Relaxed structures from a DFT study of Si (Fd-3m); in biaxial tension in (110)

They can include metastable forms, forms that only their symmetry keeps from distorting, and reference structures, such as a clean host or a free molecule. Many lattices were held, and may come from another functional.

The crystal (Si), relaxed in r2SCAN with its biaxial tensile strain held at 0.8% and its other strains free:
{"group": "Imma", "cell": {"a": 3.833, "b": 3.877, "c": 5.484}, "sites": [["Si", "4e", 0, 0.25, 0.8757]]}

The crystal (Si), relaxed in r2SCAN with its biaxial tensile strain held at 2% and its other strains free:
{"group": "Imma", "cell": {"a": 3.814, "b": 3.924, "c": 5.549}, "sites": [["Si", "4e", 0, 0.25, 0.8766]]}

The crystal (Si), relaxed in r2SCAN with its biaxial tensile strain held at 4% and its other strains free:
{"group": "Imma", "cell": {"a": 3.788, "b": 4.001, "c": 5.658}, "sites": [["Si", "4e", 0, 0.25, 0.8776]]}

The crystal (Si), relaxed in r2SCAN with its biaxial tensile strain held at 6% and its other strains free:
{"group": "Imma", "cell": {"a": 3.768, "b": 4.077, "c": 5.766}, "sites": [["Si", "4e", 0, 0.25, 0.8782]]}

The crystal (Si), relaxed in r2SCAN with its biaxial tensile strain held at 8% and its other strains free:
{"group": "Imma", "cell": {"a": 3.754, "b": 4.154, "c": 5.875}, "sites": [["Si", "4e", 0, 0.25, 0.8784]]}

The crystal (Si), relaxed in r2SCAN with its biaxial tensile strain held at 10% and its other strains free:
{"group": "Imma", "cell": {"a": 3.743, "b": 4.231, "c": 5.984}, "sites": [["Si", "4e", 0, 0.25, 0.8782]]}

The crystal (Si), relaxed in r2SCAN with its biaxial tensile strain held at 12% and its other strains free:
{"group": "Imma", "cell": {"a": 3.732, "b": 4.308, "c": 6.093}, "sites": [["Si", "4e", 0, 0.25, 0.8779]]}

The crystal (Si), relaxed in r2SCAN with its biaxial tensile strain held at 14% and its other strains free:
{"group": "Imma", "cell": {"a": 3.727, "b": 4.385, "c": 6.202}, "sites": [["Si", "4e", 0, 0.25, 0.8772]]}

The crystal (Si), relaxed in r2SCAN with its biaxial tensile strain held at 16% and its other strains free:
{"group": "Imma", "cell": {"a": 3.723, "b": 4.462, "c": 6.31}, "sites": [["Si", "4e", 0, 0.25, 0.876]]}

The crystal (Si), relaxed in r2SCAN with its biaxial tensile strain held at 20% and its other strains free:
{"group": "Imma", "cell": {"a": 3.708, "b": 4.616, "c": 6.528}, "sites": [["Si", "4e", 0, 0.25, 0.8734]]}

The crystal (Si), relaxed in r2SCAN with its biaxial tensile strain held at 22% and its other strains free:
{"group": "Imma", "cell": {"a": 3.698, "b": 4.693, "c": 6.637}, "sites": [["Si", "4e", 0, 0.25, 0.8719]]}

The crystal (Si), relaxed in r2SCAN with its biaxial tensile strain held at 18% and its other strains free:
{"group": "Imma", "cell": {"a": 3.715, "b": 4.539, "c": 6.419}, "sites": [["Si", "4e", 0, 0.25, 0.6253]]}

The crystal (Si), relaxed in PBEsol with its biaxial tensile strain held at 0.8% and its other strains free:
{"group": "Imma", "cell": {"a": 3.828, "b": 3.874, "c": 5.479}, "sites": [["Si", "4e", 0, 0.25, 0.8758]]}

The crystal (Si), relaxed in PBEsol with its biaxial tensile strain held at 2% and its other strains free:
{"group": "Imma", "cell": {"a": 3.807, "b": 3.921, "c": 5.545}, "sites": [["Si", "4e", 0, 0.25, 0.8768]]}

The crystal (Si), relaxed in PBEsol with its biaxial tensile strain held at 4% and its other strains free:
{"group": "Imma", "cell": {"a": 3.778, "b": 3.997, "c": 5.653}, "sites": [["Si", "4e", 0, 0.25, 0.878]]}

The crystal (Si), relaxed in PBEsol with its biaxial tensile strain held at 6% and its other strains free:
{"group": "Imma", "cell": {"a": 3.755, "b": 4.074, "c": 5.762}, "sites": [["Si", "4e", 0, 0.25, 0.8787]]}

The crystal (Si), relaxed in PBEsol with its biaxial tensile strain held at 8% and its other strains free:
{"group": "Imma", "cell": {"a": 3.737, "b": 4.151, "c": 5.871}, "sites": [["Si", "4e", 0, 0.25, 0.6209]]}

The crystal (Si), relaxed in PBEsol with its biaxial tensile strain held at 10% and its other strains free:
{"group": "Imma", "cell": {"a": 3.718, "b": 4.228, "c": 5.979}, "sites": [["Si", "4e", 0, 0.25, 0.6204]]}

The crystal (Si), relaxed in PBEsol with its biaxial tensile strain held at 12% and its other strains free:
{"group": "Imma", "cell": {"a": 3.708, "b": 4.305, "c": 6.088}, "sites": [["Si", "4e", 0, 0.25, 0.8794]]}

The crystal (Si), relaxed in PBEsol with its biaxial tensile strain held at 14% and its other strains free:
{"group": "Imma", "cell": {"a": 3.7, "b": 4.382, "c": 6.197}, "sites": [["Si", "4e", 0, 0.25, 0.6212]]}

The crystal (Si), relaxed in PBEsol with its biaxial tensile strain held at 16% and its other strains free:
{"group": "Imma", "cell": {"a": 3.687, "b": 4.459, "c": 6.306}, "sites": [["Si", "4e", 0, 0.25, 0.8781]]}

The crystal (Si), relaxed in PBEsol with its biaxial tensile strain held at 20% and its other strains free:
{"group": "Imma", "cell": {"a": 3.641, "b": 4.612, "c": 6.523}, "sites": [["Si", "4e", 0, 0.25, 0.8774]]}

The crystal (Si), relaxed in PBEsol with its biaxial tensile strain held at 18% and its other strains free:
{"group": "Imma", "cell": {"a": 3.668, "b": 4.536, "c": 6.414}, "sites": [["Si", "4e", 0, 0.25, 0.8777]]}

The crystal (Si), relaxed in RPBE with its biaxial tensile strain held at 0.8% and its other strains free:
{"group": "Imma", "cell": {"a": 3.874, "b": 3.919, "c": 5.542}, "sites": [["Si", "4e", 0, 0.25, 0.6243]]}

The crystal (Si), relaxed in RPBE with its biaxial tensile strain held at 2% and its other strains free:
{"group": "Imma", "cell": {"a": 3.856, "b": 3.965, "c": 5.608}, "sites": [["Si", "4e", 0, 0.25, 0.6235]]}

The crystal (Si), relaxed in RPBE with its biaxial tensile strain held at 4% and its other strains free:
{"group": "Imma", "cell": {"a": 3.832, "b": 4.043, "c": 5.718}, "sites": [["Si", "4e", 0, 0.25, 0.8775]]}

The crystal (Si), relaxed in RPBE with its biaxial tensile strain held at 6% and its other strains free:
{"group": "Imma", "cell": {"a": 3.813, "b": 4.121, "c": 5.828}, "sites": [["Si", "4e", 0, 0.25, 0.622]]}

The crystal (Si), relaxed in RPBE with its biaxial tensile strain held at 8% and its other strains free:
{"group": "Imma", "cell": {"a": 3.799, "b": 4.198, "c": 5.937}, "sites": [["Si", "4e", 0, 0.25, 0.8782]]}

The crystal (Si), relaxed in RPBE with its biaxial tensile strain held at 10% and its other strains free:
{"group": "Imma", "cell": {"a": 3.789, "b": 4.276, "c": 6.047}, "sites": [["Si", "4e", 0, 0.25, 0.878]]}

The crystal (Si), relaxed in RPBE with its biaxial tensile strain held at 12% and its other strains free:
{"group": "Imma", "cell": {"a": 3.778, "b": 4.354, "c": 6.157}, "sites": [["Si", "4e", 0, 0.25, 0.8778]]}

The crystal (Si), relaxed in RPBE with its biaxial tensile strain held at 14% and its other strains free:
{"group": "Imma", "cell": {"a": 3.772, "b": 4.432, "c": 6.267}, "sites": [["Si", "4e", 0, 0.25, 0.6228]]}

The crystal (Si), relaxed in RPBE with its biaxial tensile strain held at 18% and its other strains free:
{"group": "Imma", "cell": {"a": 3.758, "b": 4.587, "c": 6.487}, "sites": [["Si", "4e", 0, 0.25, 0.875]]}

The crystal (Si), relaxed in RPBE with its biaxial tensile strain held at 20% and its other strains free:
{"group": "Imma", "cell": {"a": 3.745, "b": 4.665, "c": 6.597}, "sites": [["Si", "4e", 0, 0.25, 0.8739]]}

The crystal (Si), relaxed in RPBE with its biaxial tensile strain held at 22% and its other strains free:
{"group": "Imma", "cell": {"a": 3.732, "b": 4.743, "c": 6.707}, "sites": [["Si", "4e", 0, 0.25, 0.8725]]}

The crystal (Si), relaxed in RPBE with its biaxial tensile strain held at 16% and its other strains free:
{"group": "Imma", "cell": {"a": 3.765, "b": 4.509, "c": 6.377}, "sites": [["Si", "4e", 0, 0.25, 0.8761]]}
